Relaxed point defects in YGe (Pnma)

Each is one defect in a periodic cell, named by the atoms that it adds and removes. Nearby atoms may have rearranged, and its site needn't be the most stable one. Unless it was free, the lattice is the bulk crystal's, which may come from another functional.

One Y vacancy (Ge32Y31), relaxed in r2SCAN:
63
Lattice="0 7.9026 -5.7763 0 0 -11.5526 -15.9277 0 -23.1052" pbc="T T T"
Y -15.373 6.899 -36.17
Ge -14.234 2.963 -33.392
Ge -14.271 6.929 -33.427
Y -11.409 6.902 -31.883
Ge -13.66 1.042 -31.752
Ge -13.66 4.885 -31.752
Y -15.373 6.93 -30.394
Y -12.524 1.008 -29.011
Y -12.524 4.919 -29.011
Ge -10.298 6.903 -28.855
Ge -14.271 6.9 -27.651
Ge -14.257 2.963 -27.582
Y -8.522 4.937 -27.508
Y -11.389 2.963 -26.105
Y -11.409 6.927 -26.107
Ge -13.608 0.997 -25.965
Ge -13.608 4.93 -25.965
Ge -9.62 0.98 -24.752
Ge -9.62 4.947 -24.752
Y -15.371 2.963 -24.587
Y -7.41 6.913 -24.483
Y -12.492 0.978 -23.216
Y -12.492 4.949 -23.216
Ge -10.278 2.963 -23.096
Ge -5.637 4.937 -23.127
Ge -10.298 6.927 -23.079
Y -8.52 0.982 -21.732
Y -8.52 4.945 -21.732
Ge -6.318 2.963 -21.469
Ge -6.312 6.917 -21.465
Y -11.37 2.963 -20.351
Y -4.538 4.94 -20.108
Ge -9.618 0.986 -18.974
Ge -9.618 4.941 -18.974
Y -7.411 2.963 -18.708
Y -7.41 6.917 -18.706
Ge -5.644 0.98 -17.358
Ge -5.644 4.947 -17.358
Ge -10.299 2.963 -17.317
Y -3.458 2.963 -17.212
Y -3.419 6.915 -17.216
Y -8.522 0.99 -15.955
Y -0.551 4.921 -15.843
Ge -6.315 2.963 -15.688
Ge -6.312 6.912 -15.689
Ge -2.316 2.963 -14.479
Ge -2.32 6.921 -14.455
Y -4.535 0.993 -14.33
Y -4.535 4.934 -14.33
Y -7.411 2.963 -12.933
Ge -1.646 0.984 -12.784
Ge -1.646 4.943 -12.784
Ge -5.637 0.99 -11.575
Y -3.415 2.963 -11.432
Y -3.419 6.915 -11.44
Y -0.518 1.018 -9.975
Y -0.518 4.909 -9.975
Ge -2.328 2.963 -8.656
Ge -2.32 6.909 -8.679
Y -4.538 0.987 -8.556
Ge -1.624 1.02 -7.075
Ge -1.624 4.907 -7.075
Y -0.551 1.006 -4.29

One Ge vacancy (Ge31Y32), relaxed in r2SCAN:
63
Lattice="0 7.9026 -5.7763 0 0 -11.5526 -15.9277 0 -23.1052" pbc="T T T"
Y -15.345 6.91 -36.176
Ge -14.269 6.93 -33.402
Y -11.422 6.914 -31.852
Ge -13.625 1.001 -31.817
Ge -13.625 4.926 -31.817
Y -15.33 2.963 -30.416
Y -15.345 6.919 -30.4
Y -12.507 0.982 -29
Y -12.507 4.945 -29
Ge -10.302 6.921 -28.844
Ge -14.279 2.963 -27.635
Ge -14.269 6.9 -27.625
Y -8.526 4.943 -27.494
Y -11.402 2.963 -26.078
Y -11.422 6.916 -26.076
Ge -13.608 1.012 -25.954
Ge -13.608 4.915 -25.954
Ge -9.629 0.992 -24.725
Y -15.4 2.963 -24.674
Ge -9.629 4.935 -24.725
Y -7.417 2.963 -24.475
Y -7.414 6.91 -24.475
Y -12.527 0.965 -23.19
Y -12.527 4.962 -23.19
Ge -5.634 4.938 -23.133
Ge -10.302 6.908 -23.068
Ge -10.34 2.963 -23.041
Y -8.518 0.991 -21.719
Y -8.518 4.936 -21.719
Ge -6.311 2.963 -21.461
Ge -6.312 6.911 -21.46
Y -11.42 2.963 -20.295
Y -4.524 4.93 -20.117
Ge -9.627 0.988 -18.963
Ge -9.627 4.939 -18.963
Y -7.411 2.963 -18.7
Y -7.414 6.92 -18.699
Ge -5.639 0.986 -17.353
Ge -5.639 4.941 -17.353
Ge -10.292 2.963 -17.287
Y -3.426 2.963 -17.227
Y -3.423 6.915 -17.23
Y -8.526 0.984 -15.941
Y -0.554 4.947 -15.832
Ge -6.313 2.963 -15.686
Ge -6.312 6.919 -15.684
Ge -2.325 2.963 -14.478
Ge -2.32 6.921 -14.479
Y -4.534 0.984 -14.338
Y -4.534 4.943 -14.338
Ge -1.637 0.981 -12.81
Ge -1.637 4.946 -12.81
Ge -5.634 0.989 -11.58
Y -3.423 6.914 -11.453
Y -3.408 2.963 -11.449
Y -0.517 0.948 -10.055
Y -0.517 4.979 -10.055
Ge -2.256 2.963 -8.714
Ge -2.32 6.908 -8.703
Y -4.524 0.997 -8.564
Ge -1.641 0.99 -7.038
Ge -1.641 4.937 -7.038
Y -0.554 0.98 -4.279
